Relaxed surfaces of Ti2V3N5 (C2/m)

Miller indices refer to the conventional cell with roughly a = 9.8 Å, b = 3.0 Å, c = 7.3 Å, beta = 119.5°. A slab's termination, or an adsorbate's site, needn't be the most stable one. Unless it was free, the lattice is the bulk crystal's, which may come from another functional.

A (31-2) slab (50 N, 20 Ti and 30 V atoms), relaxed in r2SCAN with the first 20 atoms held:
100
Lattice="6.6013 0 0 -0.1674 13.3928 0 0 0 23.0601" pbc="T T F"
N 1.961 0.654 11.53
V 3.932 1.374 11.545
N 5.916 1.978 11.535
Ti 1.28 2.617 11.519
N 3.232 3.365 11.526
V 5.22 4.002 11.53
N 0.607 4.639 11.534
Ti 2.559 5.387 11.541
N 4.524 6.026 11.525
V 6.509 6.63 11.515
N 1.878 7.35 11.53
V 3.848 8.071 11.545
N 5.832 8.675 11.535
Ti 1.197 9.314 11.519
N 3.149 10.061 11.526
V 5.136 10.699 11.53
N 0.523 11.336 11.534
Ti 2.475 12.084 11.541
N 4.441 12.722 11.525
V 6.425 13.326 11.515
N 1.962 0.672 7.295
N 5.918 2.006 7.299
N 3.246 3.339 7.346
N 0.595 4.714 7.296
N 4.549 5.989 7.338
N 1.878 7.368 7.295
N 5.835 8.703 7.299
N 3.162 10.035 7.346
N 0.511 11.411 7.296
N 4.466 12.686 7.338
Ti 0.035 0.009 7.453
V 3.93 1.296 7.496
V 1.293 2.709 7.51
Ti 5.214 3.986 7.455
V 2.554 5.384 7.518
Ti -0.049 6.706 7.453
V 3.846 7.992 7.496
V 1.21 9.406 7.51
Ti 5.131 10.682 7.455
V 2.47 12.081 7.518
N 0.005 0.005 9.407
V 2.003 0.615 9.414
V 5.923 2.046 9.445
N 5.215 4.034 9.421
V 0.598 4.657 9.428
N -0.079 6.701 9.407
V 1.92 7.311 9.414
V 5.839 8.742 9.445
N 5.131 10.73 9.421
V 0.514 11.353 9.428
N 3.948 1.339 9.457
N 1.295 2.642 9.457
Ti 3.261 3.31 9.451
N 2.582 5.317 9.464
Ti 4.542 6.078 9.465
N 3.864 8.035 9.457
N 1.211 9.338 9.457
Ti 3.177 10.006 9.451
N 2.499 12.013 9.464
Ti 4.459 12.774 9.465
V 1.919 0.693 13.647
Ti 5.898 1.927 13.595
N 1.257 2.687 13.596
V 3.241 3.348 13.632
N 5.226 3.97 13.639
Ti 0.578 4.695 13.61
N 2.544 5.363 13.603
V 4.517 5.959 13.615
N 6.493 6.666 13.603
V 1.836 7.39 13.647
Ti 5.814 8.623 13.595
N 1.173 9.384 13.596
V 3.158 10.044 13.632
N 5.142 10.667 13.639
Ti 0.494 11.391 13.61
N 2.46 12.059 13.603
V 4.434 12.655 13.615
N 6.409 13.362 13.603
N 3.918 1.303 13.653
N 3.834 7.999 13.653
V 1.285 2.62 15.542
V 1.201 9.317 15.542
V 6.594 0.012 15.564
Ti 3.888 1.299 15.607
Ti 5.226 4.019 15.605
V 2.546 5.295 15.55
V 6.51 6.709 15.564
Ti 3.804 7.995 15.607
Ti 5.142 10.715 15.605
V 2.462 11.992 15.55
N 5.891 2.015 15.722
N 0.593 4.665 15.714
N 5.807 8.711 15.722
N 0.509 11.362 15.714
N 1.961 0.636 15.765
N 3.244 3.29 15.764
N 4.522 5.998 15.761
N 1.877 7.332 15.765
N 3.161 9.986 15.764
N 4.438 12.694 15.761

A (101) slab (50 N, 20 Ti and 30 V atoms), relaxed in r2SCAN with the first 20 atoms held:
100
Lattice="2.948 0 0 0 29.4258 0 0 0 23.2879" pbc="T T F"
V 0 2.905 11.595
N 1.474 4.397 11.644
N 1.474 7.347 11.627
Ti 0 8.796 11.599
V 0 11.754 11.644
N 1.474 13.231 11.608
V 0 17.618 11.595
N 1.474 19.11 11.644
N 1.474 22.06 11.627
Ti 0 23.509 11.599
V 0 26.467 11.644
N 1.474 27.944 11.608
Ti 0 -0.001 11.689
N 1.474 1.447 11.661
V 0 5.89 11.693
N 1.474 10.276 11.68
Ti 0 14.711 11.689
N 1.474 16.16 11.661
V 0 20.602 11.693
N 1.474 24.989 11.68
N 1.474 1.464 7.338
N 1.474 7.362 7.321
N 1.474 10.283 7.348
N 1.474 16.177 7.338
N 1.474 22.075 7.321
N 1.474 24.996 7.348
N 1.474 4.387 7.427
N 1.474 13.239 7.378
N 1.474 19.1 7.427
N 1.474 27.952 7.378
Ti 0 2.9 7.538
V 0 5.918 7.511
Ti 0 8.825 7.537
V 0 11.761 7.488
V 0 14.705 7.548
Ti 0 17.613 7.538
V 0 20.631 7.511
Ti 0 23.538 7.537
V 0 26.474 7.488
V 0 29.418 7.548
V 1.474 1.432 9.501
N 0 2.929 9.493
V 1.474 7.303 9.466
N 0 8.812 9.509
V 1.474 10.323 9.526
N 0 11.763 9.517
Ti 1.474 13.216 9.454
V 1.474 16.145 9.501
N 0 17.642 9.493
V 1.474 22.016 9.466
N 0 23.525 9.509
V 1.474 25.036 9.526
N 0 26.476 9.517
Ti 1.474 27.929 9.454
Ti 1.474 4.445 9.572
N 0 5.872 9.554
N 0 14.694 9.568
Ti 1.474 19.158 9.572
N 0 20.585 9.554
N 0 29.407 9.568
N 0 2.923 13.734
Ti 1.474 4.35 13.716
N 0 8.814 13.72
N 0 17.636 13.734
Ti 1.474 19.062 13.716
N 0 23.527 13.72
V 1.474 1.492 13.822
N 0 5.866 13.795
V 1.474 7.363 13.786
Ti 1.474 10.291 13.834
N 0 11.745 13.77
V 1.474 13.185 13.762
N 0 14.696 13.779
V 1.474 16.205 13.822
N 0 20.579 13.795
V 1.474 22.076 13.786
Ti 1.474 25.004 13.834
N 0 26.458 13.77
V 1.474 27.897 13.762
N 0 29.408 13.779
Ti 0 5.895 15.75
V 0 8.803 15.74
Ti 0 20.608 15.75
V 0 23.516 15.74
V 0 2.877 15.776
V 0 11.747 15.799
Ti 0 14.682 15.751
V 0 17.59 15.776
V 0 26.46 15.799
Ti 0 29.395 15.751
N 1.474 4.407 15.86
N 1.474 10.268 15.909
N 1.474 13.225 15.94
N 1.474 19.12 15.86
N 1.474 24.981 15.909
N 1.474 27.938 15.94
N 1.474 1.433 15.967
N 1.474 7.331 15.95
N 1.474 16.146 15.967
N 1.474 22.044 15.95

A (201) slab (40 N, 16 Ti and 24 V atoms, net moment 0.9 μB), relaxed in r2SCAN with the first 30 atoms held:
80
Lattice="2.948 0 0 0 21.0229 0 0 0 26.5839" pbc="T T F"
Ti 1.474 5.62 11.253
Ti 0 16.132 11.253
N 0 4.155 11.473
N 1.474 14.666 11.473
V 1.474 2.715 11.806
V 0 13.226 11.806
N 0 1.275 12.14
N 1.474 11.786 12.14
Ti 0 10.32 12.36
Ti 1.474 20.832 12.36
N 1.474 8.907 12.679
N 0 19.419 12.679
V 0 7.493 13.038
V 1.474 18.004 13.038
N 1.474 6.021 13.292
N 0 16.533 13.292
V 0 4.55 13.545
V 1.474 15.061 13.545
N 1.474 3.135 13.905
N 0 13.647 13.905
Ti 0 1.722 14.224
Ti 1.474 12.234 14.224
N 1.474 0.256 14.444
N 0 10.768 14.444
V 1.474 9.328 14.777
V 0 19.839 14.777
N 0 7.888 15.111
N 1.474 18.399 15.111
Ti 1.474 6.422 15.331
Ti 0 16.934 15.331
N 0 2.964 7.485
V 1.474 1.876 7.825
N 1.474 10.92 7.936
N 0 0.347 7.957
V 0 12.172 8.025
Ti 0 9.487 8.419
Ti 1.474 20.009 8.403
N 1.474 8.054 8.478
N 0 18.562 8.473
V 0 6.709 8.95
V 1.474 17.216 8.947
N 0 15.734 9.115
N 1.474 5.242 9.154
Ti 0 3.818 9.27
Ti 1.474 14.416 9.435
N 1.474 2.342 9.712
N 0 12.849 9.738
V 0 0.884 10.052
V 1.474 11.378 10.097
N 0 9.907 10.347
N 1.474 20.426 10.325
V 1.474 8.411 10.606
V 0 18.937 10.585
N 1.474 17.546 10.945
N 0 7.04 10.956
N 0 5.008 15.638
N 1.474 15.514 15.628
V 1.474 3.617 15.999
V 0 14.143 15.978
N 1.474 12.647 16.237
N 0 2.128 16.259
V 1.474 0.647 16.532
V 0 11.176 16.487
N 1.474 9.705 16.845
N 0 20.212 16.872
Ti 0 8.138 17.149
Ti 1.474 18.736 17.314
N 0 17.312 17.43
N 1.474 6.82 17.469
V 0 5.338 17.637
V 1.474 15.845 17.634
N 1.474 3.992 18.11
N 0 14.501 18.106
Ti 0 2.545 18.181
Ti 1.474 13.067 18.165
N 1.474 1.184 18.626
V 1.474 10.382 18.559
N 0 11.634 18.648
V 0 20.678 18.759
N 1.474 19.59 19.099

A (31-1) slab (50 N, 20 Ti and 30 V atoms), relaxed in r2SCAN with the first 38 atoms held:
100
Lattice="6.6013 0 0 2.4845 12.7455 0 0 0 25.4035" pbc="T T F"
V 5.906 3.982 10.615
V 3.848 10.355 10.615
N 3.936 3.296 10.837
N 8.479 9.669 10.837
V 1.966 2.611 11.058
V 6.509 8.983 11.058
N 6.583 2.043 11.265
N 4.524 8.416 11.265
Ti 4.617 1.444 11.488
Ti 2.559 7.817 11.488
N 2.665 0.736 11.727
N 7.208 7.108 11.727
V 0.677 0.132 11.931
V 5.22 6.505 11.931
N 3.232 5.901 12.135
N 7.775 12.274 12.135
Ti 1.28 5.192 12.373
Ti 5.823 11.565 12.373
N 5.916 4.594 12.597
N 3.858 10.967 12.597
V 3.932 4.026 12.804
V 8.475 10.399 12.804
N 1.961 3.34 13.025
N 6.504 9.713 13.025
V 6.592 2.655 13.246
V 4.534 9.027 13.246
N 4.608 2.087 13.453
N 2.55 8.46 13.453
Ti 2.642 1.488 13.677
Ti 7.185 7.861 13.677
N 0.69 0.78 13.915
N 5.233 7.152 13.915
V 5.304 0.176 14.119
V 3.245 6.549 14.119
N 1.258 5.945 14.323
N 5.801 12.318 14.323
Ti 5.907 5.236 14.562
Ti 3.849 11.609 14.562
N 6.339 0.413 7.417
N 4.281 6.786 7.417
N 7.278 5.646 7.811
N 5.219 12.019 7.811
V 2.591 6.094 7.858
V 7.134 12.467 7.858
Ti 5.363 5.211 8.076
Ti 3.304 11.583 8.076
N 3.237 4.4 8.206
N 7.78 10.773 8.206
N 5.907 3.29 8.606
N 3.849 9.662 8.606
V 1.281 3.91 8.665
V 5.824 10.282 8.665
Ti 6.572 1.463 9.021
V 3.867 2.739 8.994
Ti 4.513 7.835 9.021
V 1.809 9.112 8.994
N 1.929 2.039 9.057
N 6.472 8.412 9.057
N 4.617 0.753 9.487
N 2.559 7.125 9.487
V 2.615 0.226 9.707
V 7.158 6.598 9.707
N 5.219 5.88 9.922
N 3.16 12.253 9.922
Ti 3.282 5.196 10.209
Ti 7.825 11.569 10.209
N 1.28 4.567 10.429
N 5.823 10.939 10.429
N 3.92 4.639 14.797
N 8.463 11.012 14.797
V 1.924 4.024 14.981
V 6.466 10.397 14.981
N 6.576 3.362 15.203
N 4.518 9.735 15.203
V 4.593 2.701 15.404
V 2.535 9.073 15.404
N 2.64 2.091 15.675
N 7.183 8.464 15.675
Ti 0.707 1.431 15.904
Ti 5.25 7.804 15.904
V 3.271 0.048 16.25
N 5.27 0.844 16.222
V 7.814 6.421 16.25
N 3.211 7.217 16.222
Ti 3.942 5.246 16.633
N 5.864 5.97 16.558
Ti 8.485 11.619 16.633
N 3.806 12.342 16.558
V 6.59 4.122 16.982
N 1.932 4.764 17.039
V 4.532 10.495 16.982
N 6.475 11.136 17.039
V 2.444 2.946 17.379
V 6.987 9.319 17.379
N 4.562 3.497 17.457
N 2.503 9.869 17.457
N 0.676 2.347 17.838
N 5.219 8.719 17.838
Ti 5.417 1.864 17.902
Ti 3.358 8.236 17.902
